Relaxed structures from a DFT study of an O vacancy near the interface of amorphous HfO2 on amorphous Al2O3

They can include metastable forms and reference structures, such as a clean host or a free molecule. Learned potentials proposed many of the starting structures, and made any amorphous part.

A reaction's end (Al52H2Hf40O157, charge +2), relaxed in HSE06:
251
Lattice="11 0 0 0 11 0 0 0 23.3476" pbc="T T T"
Al 3.304 7.161 0.025
O 0.753 4.512 0.145
Hf 0.054 6.549 0.228
Hf 1.184 9.492 0.335
Hf 4.694 2.3 0.436
O 2.413 0.166 0.537
O 9.673 3.079 0.514
O 3.766 5.454 0.526
O 7.118 7.243 0.637
Hf 8.17 1.839 0.799
Hf 4.517 9.994 0.961
O 10.064 8.233 1.131
Hf 8.071 8.93 1.058
O 1.731 7.599 1.186
O 4.412 7.827 1.331
O 8.576 10.974 1.46
O 7.484 4.978 1.594
O 0.979 1.933 1.668
Hf 5.378 5.816 1.826
O 6.318 9.806 1.78
O 4.421 1.139 1.997
O 5.077 3.75 1.952
O 10.207 5.661 2.021
Hf 0.063 3.761 2.119
O 0.9 9.832 2.358
Hf 2.351 0.708 2.721
O 7.09 1.763 2.651
O 3.456 9.931 2.662
O 1.665 4.398 2.981
Hf 2.923 8.005 3.078
Hf 10.701 8.267 3.111
O 8.455 9.012 3.14
Hf 8.449 5.271 3.333
O 3.943 6.292 3.33
Hf 7.385 10.861 3.327
O 9.538 3.486 3.514
O 6.607 6.463 3.496
Hf 5.29 2.619 3.66
O 1.228 7.132 3.723
O 3.473 1.81 4.102
O 9.456 6.967 4.182
O 7.076 3.971 4.329
O 1.258 0.824 4.41
O 8.951 0.517 4.462
Hf 2.593 5.143 4.505
O 4.499 4.241 4.559
Hf 7.506 7.95 4.726
O 6.373 9.738 4.722
Hf 8.382 2.472 4.995
O 3.261 8.456 4.998
O 10.803 9.101 4.957
O 6.444 1.579 5.193
Hf 10.759 0.066 5.426
O 1.893 3.512 5.503
Hf 5.779 5.562 5.494
O 7.814 6.022 5.661
O 5.791 7.56 5.867
Hf 2.611 1.591 6.016
Hf 4.675 9.278 6.034
O 4.179 0.241 6.089
O 10.28 2.01 6.109
O 10.155 5.122 6.127
O 1.446 6.07 6.07
Hf 10.596 7.197 6.076
O 8.58 8.625 6.234
O 3.911 5.655 6.648
O 1.396 0.001 6.798
O 4.292 2.76 6.792
O 8.206 3.171 6.863
Hf 0.755 4.18 6.992
Hf 5.628 1.27 7.228
O 0.962 8.191 7.349
O 6.353 4.97 7.375
Hf 8.456 5.109 7.397
O 9.89 10.636 7.396
O 7.7 0.852 7.592
Hf 7.912 9.856 7.587
Hf 2.625 6.972 7.662
O 5.878 10.146 7.69
O 1.647 2.446 7.788
O 9.599 6.936 7.837
O 3.744 8.691 7.893
Hf 9.462 1.765 8
Hf 4.678 4.183 8.165
O 10.199 3.775 8.344
Hf 0.647 9.955 8.333
O 1.623 5.34 8.454
O 3.895 0.869 8.638
O 5.883 2.67 8.913
O 4.201 5.892 9.33
O 0.025 0.837 9.352
O 8.387 9.242 9.371
Hf 4.315 10.069 9.449
O 8.434 5.42 9.484
Hf 2.176 1.683 9.603
O 3.346 3.465 9.61
O 2.111 10.382 9.705
Hf 9.42 7.351 9.83
O 8.94 2.213 9.929
O 0.022 8.648 9.903
O 5.783 8.545 10.008
O 2.344 7.27 10.063
Hf 9.765 4.061 10.275
Hf 2.4 5.156 10.305
O 5.867 0.073 10.439
O 0.959 3.736 10.505
Hf 5.39 2.161 10.849
Hf 4.474 7.311 10.797
O 10.485 5.984 10.955
Hf 7.234 9.686 11.059
O 3.593 1.377 11.205
O 3.612 9.093 11.246
Hf 10.177 0.942 11.277
H 7.654 4.438 11.26
Hf 1.494 8.978 11.336
O 8.312 7.805 11.451
O 5.04 3.923 11.626
O 1.197 1.476 11.656
H 7.832 3.84 11.686
O 8.309 0.269 11.752
O 10.119 2.934 12.018
O 3.352 5.949 12.138
O 5.917 6.624 12.136
O 10.963 10.157 12.066
Al 0.875 3.218 12.228
O 6.48 1.952 12.631
Al 2.701 1.199 12.743
Al 10.684 6.185 12.689
Al 5.154 5.169 12.791
O 0.991 7.459 12.782
Al 7.406 7.288 12.909
O 6.882 9.099 12.979
O 0.778 4.846 13.062
O 2.099 10.434 13.232
Al 8.081 1.309 13.293
O 8.963 6.005 13.34
O 2.236 2.914 13.368
O 9.865 0.854 13.589
Al 2.469 6.694 13.559
O 4.206 0.656 13.659
Al 0.31 10.699 13.846
O 6.546 4.539 13.901
O 3.464 8.123 13.999
Al 5.63 1.525 14.14
O 8.611 2.833 14.227
Al 8.265 4.545 14.2
Al 3.573 9.999 14.26
O 4.505 5.679 14.435
O 7.025 0.455 14.538
Al 6.819 9.694 14.64
Al 1.559 4.092 14.685
O 6.782 7.265 14.712
O 0.86 1.198 14.902
Al 10.218 2.144 14.892
Al 4.873 7.487 14.966
O 2.02 5.839 15.07
O 5.152 9.422 15.196
O 10.76 9.657 15.171
O 10.827 3.851 15.293
Al 5.473 4.475 15.311
O 5.273 2.687 15.485
O 8.175 9.183 15.657
O 3.104 10.81 15.789
O 8.404 5.197 15.869
Al 8.166 7.355 15.942
Al 2.196 1.339 16.038
O 2.406 3.188 15.993
O 9.958 7.085 16.117
O 9.608 1.233 16.28
Al 10.256 5.202 16.443
Al 9.285 10.429 16.365
Al 0.041 8.471 16.465
O 4.285 7.213 16.612
Al 2.322 6.27 16.815
O 5.876 4.877 16.977
O 1.613 7.932 17.128
Al 4.283 10.304 17.066
Al 5.547 2.305 17.269
O 0.737 5.525 17.336
O 7.265 2.853 17.426
Al 7.657 4.685 17.437
O 5.378 0.621 17.532
O 7.331 7.124 17.498
O 8.023 0.002 17.628
Al 8.548 1.669 17.591
O 10.349 9.703 17.606
O 2.536 1.531 17.739
Al 2.559 3.365 17.789
Al 5.571 7.551 17.785
O 3.195 5.141 17.905
O 5.467 9.261 17.939
O 9.592 4.41 17.954
O 2.909 10.067 18.22
O 4.422 3.132 18.438
Al 4.888 4.944 18.514
Al 6.738 10.329 18.616
Al 2.071 8.649 18.694
O 1.165 3.524 18.918
Al 0.188 5.033 19.018
O 9.17 2.066 19.158
O 7.639 5.146 19.154
O 5.287 6.566 19.179
Al 10.67 10.381 19.224
Al 2.66 0.509 19.271
Al 7.974 7.026 19.3
O 0.833 0.646 19.526
O 9.688 6.961 19.514
O 7.54 8.911 19.452
Al 8.838 3.85 19.632
O 0.653 9.001 19.676
O 3.039 7.927 19.944
O 1.101 6.272 19.952
O 6.684 0.443 20.101
Al 0.968 2.312 20.194
O 2.724 1.999 20.292
O 5.335 4.439 20.294
Al 3.951 3.211 20.431
O 9.436 10.774 20.387
Al 8.259 1.27 20.53
O 10.304 4.234 20.549
Al 10.984 7.571 20.459
O 3.769 10.655 20.534
Al 2.676 6.324 20.787
O 7.839 3.036 20.868
Al 5.72 6.111 20.995
O 7.23 7.046 21.004
O 2.96 4.545 21.122
Al 3.96 8.899 21.146
Al 7.215 8.792 21.172
Al 5.27 0.318 21.264
O 5.057 2.259 21.443
Al 6.388 3.499 21.648
O 5.63 9.402 21.567
O 4.307 6.978 21.716
O 0.472 2.41 21.911
Al 9.543 10.633 22.132
O 0.078 8.091 22.168
O 8.488 1.022 22.308
Al 10.385 3.868 22.355
O 6.411 5.113 22.405
O 1.935 6.353 22.436
O 8.372 9.323 22.416
O 9.447 5.534 22.72
O 3.101 8.97 22.786
Al 2.508 4.571 22.904
O 0.078 10.951 22.887
O 5.166 0.411 23.038
O 2.824 2.808 23.23
Al 1.345 1.556 23.278
O 6.628 2.735 23.304
Al 7.789 5.728 23.337
